Relaxed surfaces of Hf4ZrN5 (I4/m)

Miller indices refer to the conventional cell with roughly a = 7.2 Å, c = 4.6 Å. A slab's termination, or an adsorbate's site, needn't be the most stable one. Unless it was free, the lattice is the bulk crystal's, which may come from another functional.

A (001) slab with CO added as an adsorbate (CHf16N20OZr4), relaxed in RPBE with the first 20 atoms held:
42
Lattice="7.2518 0 0 0 7.2518 0 0 0 21.8667" pbc="T T F"
N 5.045 0.731 6.209
N 0.731 2.207 6.209
N 3.626 3.626 6.155
N 6.521 5.045 6.209
N 2.207 6.521 6.209
Zr 0 0 6.344
Hf 2.9 1.454 6.371
Hf 5.798 2.9 6.371
Hf 1.454 4.351 6.371
Hf 4.351 5.798 6.371
N 0 0 8.483
N 2.897 1.407 8.493
N 5.845 2.897 8.493
N 1.407 4.355 8.493
N 4.355 5.845 8.493
Hf 5.085 0.742 8.583
Hf 0.742 2.166 8.583
Zr 3.626 3.626 8.585
Hf 6.51 5.085 8.583
Hf 2.166 6.51 8.583
Zr 0.013 0.024 10.783
Hf 2.881 1.501 10.818
Hf 5.795 2.89 10.806
Hf 1.465 4.315 10.817
Hf 4.349 5.768 10.79
N 5.043 0.726 10.884
N 0.703 2.199 10.865
N 3.657 3.64 10.912
N 6.525 5.046 10.9
N 2.211 6.521 10.88
Hf 5.107 0.746 13.004
Hf 6.501 5.056 13.017
Hf 2.178 6.526 13.004
N 2.98 1.327 13.064
N 5.823 2.889 13.113
N 1.374 4.474 13.063
N 4.367 5.833 13.123
Hf 0.827 2.215 13.176
Zr 3.509 3.566 13.193
N 7.241 7.232 13.168
C 1.971 2.792 14.971
O 2.933 3.285 15.541

A (310) slab with CO added as an adsorbate (CHf32N40OZr8), relaxed in RPBE with the first 40 atoms held:
82
Lattice="9.1556 0 0 2.2889 11.4662 0 0 0 21.9603" pbc="T T F"
N 0 0.001 6.201
N 4.578 0.001 6.201
N 4.578 4.586 6.234
N 9.156 4.586 6.234
N 2.289 6.92 6.249
N 6.867 6.92 6.249
N 2.289 2.259 6.256
N 6.867 2.259 6.256
N 4.578 9.175 6.275
N 9.156 9.175 6.275
Hf 2.289 0.01 6.419
Hf 6.867 0.01 6.419
Hf 4.578 2.289 6.409
Hf 9.156 2.289 6.409
Zr 2.289 4.589 6.403
Zr 6.867 4.589 6.403
Hf 4.578 6.867 6.385
Hf 9.156 6.867 6.385
Hf 2.289 9.185 6.425
Hf 6.867 9.185 6.425
N 4.578 2.342 8.546
N 9.156 2.342 8.546
N 4.578 6.895 8.478
N 9.156 6.895 8.478
N 2.289 9.135 8.535
N 6.867 9.135 8.535
N 4.578 11.463 8.537
N 9.156 11.463 8.537
Zr 4.578 0.006 8.617
Zr 9.156 0.006 8.617
Hf 2.289 2.29 8.627
Hf 6.867 2.29 8.627
N 2.289 4.567 8.588
Hf 4.578 4.602 8.602
N 6.867 4.567 8.588
Hf 9.156 4.602 8.602
Hf 2.289 6.859 8.633
Hf 6.867 6.859 8.633
Hf 4.578 9.175 8.655
Hf 9.156 9.175 8.655
Hf 2.291 0.023 10.816
Hf 6.865 0.023 10.82
Hf 9.154 2.286 10.843
Zr 9.157 6.866 10.832
Hf 2.291 9.166 10.806
Hf 6.866 9.165 10.804
N 2.291 2.309 10.885
Hf 4.579 2.311 10.885
N 6.864 2.307 10.884
N 4.578 4.539 10.872
N 9.156 4.541 10.902
Hf 2.327 4.587 10.859
Hf 6.828 4.585 10.859
Zr 4.576 6.841 10.857
N 2.29 6.882 10.929
N 6.865 6.879 10.929
N 4.578 9.202 10.922
N 9.156 9.21 10.919
N 2.289 11.454 10.975
N 6.866 11.457 10.97
Hf 9.156 4.59 13.039
Hf 4.578 9.156 13.029
Hf 9.154 9.158 13.027
Hf 4.577 0.013 13.066
Hf 9.157 0.014 13.067
Zr 2.291 2.3 13.07
Zr 6.867 2.299 13.071
Hf 2.286 6.864 13.051
Hf 6.868 6.863 13.051
N 4.579 2.238 13.195
N 9.156 2.292 13.228
N 2.245 4.626 13.169
Hf 4.578 4.577 13.219
N 6.911 4.622 13.169
N 4.577 6.925 13.228
N 2.289 9.176 13.184
N 6.867 9.165 13.184
N 4.579 11.431 13.203
N 9.156 11.422 13.202
N 9.156 6.88 13.257
C 4.584 4.457 15.454
O 4.589 4.364 16.624

A (310) slab with CO added as an adsorbate (CHf32N40OZr8), relaxed in RPBE with the first 40 atoms held:
82
Lattice="9.1556 0 0 2.2889 11.4662 0 0 0 21.9603" pbc="T T F"
N 0 0.001 6.201
N 4.578 0.001 6.201
N 4.578 4.586 6.234
N 9.156 4.586 6.234
N 2.289 6.92 6.249
N 6.867 6.92 6.249
N 2.289 2.259 6.256
N 6.867 2.259 6.256
N 4.578 9.175 6.275
N 9.156 9.175 6.275
Hf 2.289 0.01 6.419
Hf 6.867 0.01 6.419
Hf 4.578 2.289 6.409
Hf 9.156 2.289 6.409
Zr 2.289 4.589 6.403
Zr 6.867 4.589 6.403
Hf 4.578 6.867 6.385
Hf 9.156 6.867 6.385
Hf 2.289 9.185 6.425
Hf 6.867 9.185 6.425
N 4.578 2.342 8.546
N 9.156 2.342 8.546
N 4.578 6.895 8.478
N 9.156 6.895 8.478
N 2.289 9.135 8.535
N 6.867 9.135 8.535
N 4.578 11.463 8.537
N 9.156 11.463 8.537
Zr 4.578 0.006 8.617
Zr 9.156 0.006 8.617
Hf 2.289 2.29 8.627
Hf 6.867 2.29 8.627
N 2.289 4.567 8.588
Hf 4.578 4.602 8.602
N 6.867 4.567 8.588
Hf 9.156 4.602 8.602
Hf 2.289 6.859 8.633
Hf 6.867 6.859 8.633
Hf 4.578 9.175 8.655
Hf 9.156 9.175 8.655
Hf 6.866 0.028 10.827
Hf 6.868 4.58 10.829
Zr 4.578 6.869 10.832
Zr 9.155 6.871 10.836
Hf 2.291 9.177 10.803
Hf 6.867 9.173 10.806
Hf 2.29 0.048 10.852
N 2.289 2.306 10.863
Hf 4.55 2.279 10.871
N 6.867 2.308 10.878
Hf 9.182 2.28 10.871
N 4.577 4.536 10.925
N 9.157 4.537 10.923
Hf 2.287 4.557 10.852
N 2.289 6.878 10.912
N 6.866 6.879 10.916
N 4.577 9.218 10.913
N 9.156 9.217 10.917
N 2.288 11.455 10.985
N 6.867 11.453 10.983
Hf 2.289 6.87 13.031
Hf 6.866 6.87 13.033
Hf 4.576 9.158 13.023
Hf 9.157 9.158 13.027
Hf 0.002 0.012 13.087
Hf 4.576 0.011 13.086
Zr 6.868 2.294 13.054
Hf 4.576 4.592 13.062
Hf 9.158 4.593 13.062
Zr 2.291 2.301 13.234
N 4.617 2.285 13.184
N 9.118 2.296 13.183
N 6.866 4.619 13.204
N 2.287 4.67 13.17
N 2.29 9.179 13.185
N 6.868 9.164 13.186
N 4.581 11.379 13.173
N 9.157 11.431 13.21
N 4.578 6.871 13.257
N 9.156 6.886 13.258
C 2.301 2.305 15.505
O 2.311 2.301 16.677

A (310) slab with CO added as an adsorbate (CHf32N40OZr8), relaxed in RPBE with the first 40 atoms held:
82
Lattice="9.1556 0 0 2.2889 11.4662 0 0 0 21.9603" pbc="T T F"
N 0 0.001 6.201
N 4.578 0.001 6.201
N 4.578 4.586 6.234
N 9.156 4.586 6.234
N 2.289 6.92 6.249
N 6.867 6.92 6.249
N 2.289 2.259 6.256
N 6.867 2.259 6.256
N 4.578 9.175 6.275
N 9.156 9.175 6.275
Hf 2.289 0.01 6.419
Hf 6.867 0.01 6.419
Hf 4.578 2.289 6.409
Hf 9.156 2.289 6.409
Zr 2.289 4.589 6.403
Zr 6.867 4.589 6.403
Hf 4.578 6.867 6.385
Hf 9.156 6.867 6.385
Hf 2.289 9.185 6.425
Hf 6.867 9.185 6.425
N 4.578 2.342 8.546
N 9.156 2.342 8.546
N 4.578 6.895 8.478
N 9.156 6.895 8.478
N 2.289 9.135 8.535
N 6.867 9.135 8.535
N 4.578 11.463 8.537
N 9.156 11.463 8.537
Zr 4.578 0.006 8.617
Zr 9.156 0.006 8.617
Hf 2.289 2.29 8.627
Hf 6.867 2.29 8.627
N 2.289 4.567 8.588
Hf 4.578 4.602 8.602
N 6.867 4.567 8.588
Hf 9.156 4.602 8.602
Hf 2.289 6.859 8.633
Hf 6.867 6.859 8.633
Hf 4.578 9.175 8.655
Hf 9.156 9.175 8.655
Hf 2.309 0.045 10.848
Hf 6.838 0.03 10.839
Hf 9.183 2.272 10.848
Hf 2.293 4.568 10.834
Hf 6.874 4.587 10.822
Zr 4.577 6.869 10.826
Zr 9.154 6.873 10.841
Hf 2.281 9.18 10.801
Hf 6.861 9.21 10.813
N 2.284 2.319 10.898
Hf 4.552 2.255 10.863
N 6.87 2.313 10.882
N 4.583 4.53 10.923
N 9.163 4.534 10.919
N 2.289 6.882 10.913
N 6.865 6.895 10.915
N 4.571 9.215 10.911
N 9.147 9.217 10.923
N 6.872 11.449 11.001
N 11.438 11.452 10.98
Hf 4.58 4.608 13.049
Hf 9.171 4.598 13.049
Hf 2.278 6.879 13.028
Hf 6.87 6.873 13.028
Hf 4.575 9.146 13.02
Hf 9.135 9.169 13.033
Hf 9.152 0.007 13.077
Zr 6.88 2.301 13.052
N 4.676 2.364 13.1
N 4.511 11.343 13.097
Hf 4.508 0.08 13.25
N 9.154 2.293 13.196
N 2.291 4.644 13.178
N 6.876 4.624 13.19
N 2.273 9.175 13.182
N 6.854 9.165 13.17
N 9.156 11.445 13.194
Zr 2.357 2.229 13.265
N 4.573 6.876 13.26
N 9.153 6.885 13.262
C 3.293 1.3 15.039
O 4.095 0.5 15.535
